Relaxed surfaces of FeNi3Co3 (R3m)

Miller indices refer to the conventional cell with roughly a = 2.5 Å, c = 42.7 Å. A slab's termination, or an adsorbate's site, needn't be the most stable one. Unless it was free, the lattice is the bulk crystal's, which may come from another functional.

A (0001) slab (3 Co, 1 Fe and 3 Ni atoms, net moment 10.5 μB), relaxed in r2SCAN with the first 4 atoms held:
7
Lattice="2.4783 0 0 -1.2392 2.1463 0 0 0 26.365" pbc="T T F"
Ni 0 0 5.847
Ni 0 1.431 7.838
Co 1.239 0.715 9.844
Co 0 0 11.87
Co 0 1.431 13.886
Fe 1.239 0.715 16.004
Ni 0 0 18.002

A (0001) slab with H added as an adsorbate (21 Co, 7 Fe, 1 H and 21 Ni atoms, net moment 74.1 μB), relaxed in r2SCAN with the first 21 atoms held:
50
Lattice="-1.2392 6.4389 0 -6.1958 2.1463 0 0 0 26.365" pbc="T T F"
Ni 0 0 5.86
Ni -3.717 2.146 5.86
Ni -1.239 2.146 5.86
Ni -4.957 4.293 5.86
Ni -2.478 4.293 5.86
Ni -6.196 6.439 5.86
Ni -3.717 6.439 5.86
Fe -1.239 0.715 7.859
Fe -4.957 2.862 7.859
Fe -2.478 2.862 7.859
Fe -6.196 5.008 7.859
Fe -3.717 5.008 7.859
Fe -1.239 5.008 7.859
Fe -4.957 7.154 7.859
Co -2.478 1.431 9.977
Co -6.196 3.577 9.977
Co -3.717 3.577 9.977
Co -1.239 3.577 9.977
Co -4.957 5.723 9.977
Co -2.478 5.723 9.977
Co -6.196 7.87 9.977
Co 0 0.001 11.995
Co -3.717 2.146 11.994
Co -1.24 2.146 11.995
Co -4.957 4.292 11.994
Co -2.479 4.293 11.994
Co -6.196 6.439 11.992
Co -3.716 6.439 11.995
Co -1.239 0.715 14.018
Co -4.958 2.862 14.02
Co -2.478 2.86 14.02
Co -6.193 5.009 14.021
Co -3.716 5.009 14.02
Co -1.24 5.005 14.021
Co -4.959 7.156 14.021
Ni -2.478 1.431 16.022
Ni -6.196 3.577 16.022
Ni -3.717 3.577 16.031
Ni -1.239 3.566 16.032
Ni -4.947 5.729 16.032
Ni -2.478 5.724 16.022
Ni -6.205 7.875 16.032
Ni -3.729 2.152 18.011
Ni -1.24 2.16 18.038
Ni -4.946 4.3 18.011
Ni -2.477 4.28 18.011
Ni -6.196 6.439 18.008
Ni -3.729 6.432 18.038
Ni -7.423 8.579 18.038
H -1.239 0.715 18.925

A (0001) slab with H added as an adsorbate (21 Co, 7 Fe, 1 H and 21 Ni atoms, net moment 74.1 μB), relaxed in r2SCAN with the first 21 atoms held:
50
Lattice="-1.2392 6.4389 0 -6.1958 2.1463 0 0 0 26.365" pbc="T T F"
Ni 0 0 5.86
Ni -3.717 2.146 5.86
Ni -1.239 2.146 5.86
Ni -4.957 4.293 5.86
Ni -2.478 4.293 5.86
Ni -6.196 6.439 5.86
Ni -3.717 6.439 5.86
Fe -1.239 0.715 7.859
Fe -4.957 2.862 7.859
Fe -2.478 2.862 7.859
Fe -6.196 5.008 7.859
Fe -3.717 5.008 7.859
Fe -1.239 5.008 7.859
Fe -4.957 7.154 7.859
Co -2.478 1.431 9.977
Co -6.196 3.577 9.977
Co -3.717 3.577 9.977
Co -1.239 3.577 9.977
Co -4.957 5.723 9.977
Co -2.478 5.723 9.977
Co -6.196 7.87 9.977
Co -6.194 2.146 11.995
Co -3.719 2.145 11.995
Co -1.239 2.146 11.994
Co -4.958 4.292 11.993
Co -2.477 4.292 11.993
Co -6.196 6.44 11.995
Co -3.718 6.44 11.993
Co -1.241 0.716 14.018
Co -4.955 2.862 14.021
Co -2.477 2.863 14.018
Co -6.195 5.006 14.018
Co -3.717 5.008 14.024
Co -1.24 5.009 14.021
Co -4.957 7.153 14.021
Ni -2.482 1.435 16.025
Ni -6.198 3.572 16.025
Ni -3.715 3.574 16.029
Ni -1.233 3.578 16.025
Ni -4.961 5.723 16.029
Ni -2.477 5.727 16.029
Ni -6.196 7.87 16.021
Ni -3.716 2.148 18.041
Ni -1.239 2.146 18.002
Ni -4.961 4.311 18.008
Ni -2.492 4.279 18.008
Ni -6.195 6.437 18.041
Ni -3.699 6.433 18.008
Ni -1.241 6.439 18.041
H -6.196 7.87 18.948

A (0001) slab with H added as an adsorbate (21 Co, 7 Fe, 1 H and 21 Ni atoms, net moment 74.3 μB), relaxed in r2SCAN with the first 28 atoms held:
50
Lattice="-1.2392 6.4389 0 -6.1958 2.1463 0 0 0 26.365" pbc="T T F"
Ni 0 0 5.847
Ni -3.717 2.146 5.847
Ni -1.239 2.146 5.847
Ni -4.957 4.293 5.847
Ni -2.478 4.293 5.847
Ni -6.196 6.439 5.847
Ni -3.717 6.439 5.847
Ni -2.478 1.431 7.838
Ni -6.196 3.577 7.838
Ni -3.717 3.577 7.838
Ni -1.239 3.577 7.838
Ni -4.957 5.723 7.838
Ni -2.478 5.723 7.838
Ni -6.196 7.87 7.838
Co -1.239 0.715 9.844
Co -4.957 2.862 9.844
Co -2.478 2.862 9.844
Co -6.196 5.008 9.844
Co -3.717 5.008 9.844
Co -1.239 5.008 9.844
Co -4.957 7.154 9.844
Co 0 0 11.87
Co -3.717 2.146 11.87
Co -1.239 2.146 11.87
Co -4.957 4.293 11.87
Co -2.478 4.293 11.87
Co -6.196 6.439 11.87
Co -3.717 6.439 11.87
Co -2.478 1.431 13.895
Co -6.194 3.577 13.887
Co -3.718 3.578 13.887
Co -1.24 3.577 13.885
Co -4.958 5.722 13.887
Co -2.478 5.724 13.885
Co -6.195 7.869 13.885
Fe -1.238 0.716 16.013
Fe -4.95 2.859 16.004
Fe -2.48 2.862 16.013
Fe -6.202 5.003 16.004
Fe -3.719 5.015 16.004
Fe -1.239 5.008 16
Fe -4.957 7.153 16.013
Ni -3.726 2.15 18.045
Ni -1.231 2.152 18.045
Ni -4.957 4.293 17.988
Ni -2.481 4.307 17.993
Ni -6.207 6.43 17.993
Ni -3.716 6.429 18.045
Ni -7.422 8.58 17.993
H -2.478 1.431 18.949

A (0001) slab with CO added as an adsorbate (1 C, 21 Co, 7 Fe, 21 Ni and 1 O atoms, net moment 73.2 μB), relaxed in r2SCAN with the first 21 atoms held:
51
Lattice="-1.2392 6.4389 0 -6.1958 2.1463 0 0 0 26.365" pbc="T T F"
Ni 0 0 5.86
Ni -3.717 2.146 5.86
Ni -1.239 2.146 5.86
Ni -4.957 4.293 5.86
Ni -2.478 4.293 5.86
Ni -6.196 6.439 5.86
Ni -3.717 6.439 5.86
Fe -1.239 0.715 7.859
Fe -4.957 2.862 7.859
Fe -2.478 2.862 7.859
Fe -6.196 5.008 7.859
Fe -3.717 5.008 7.859
Fe -1.239 5.008 7.859
Fe -4.957 7.154 7.859
Co -2.478 1.431 9.977
Co -6.196 3.577 9.977
Co -3.717 3.577 9.977
Co -1.239 3.577 9.977
Co -4.957 5.723 9.977
Co -2.478 5.723 9.977
Co -6.196 7.87 9.977
Co 0 0.001 11.993
Co -3.716 2.146 11.995
Co -1.24 2.145 11.995
Co -4.957 4.293 11.994
Co -2.479 4.293 11.993
Co -6.195 6.438 11.993
Co -3.718 6.441 11.995
Co -1.241 0.715 14.018
Co -4.959 2.864 14.02
Co -2.477 2.86 14.018
Co -6.193 5.009 14.02
Co -3.718 5.005 14.021
Co -1.239 5.008 14.027
Co -4.956 7.156 14.018
Ni -2.478 1.431 16.007
Ni -6.202 3.58 16.027
Ni -3.717 3.571 16.027
Ni -1.238 3.572 16.031
Ni -4.951 5.728 16.027
Ni -2.483 5.726 16.031
Ni -6.192 7.873 16.031
Ni -6.167 2.137 18.01
Ni -4.957 4.293 18.007
Ni -2.485 4.322 18.01
Ni -6.218 6.419 18.01
Ni -3.716 2.143 18.064
Ni -1.243 2.147 18.064
Ni -3.715 6.442 18.064
C -2.477 1.431 19.371
O -2.477 1.431 20.548
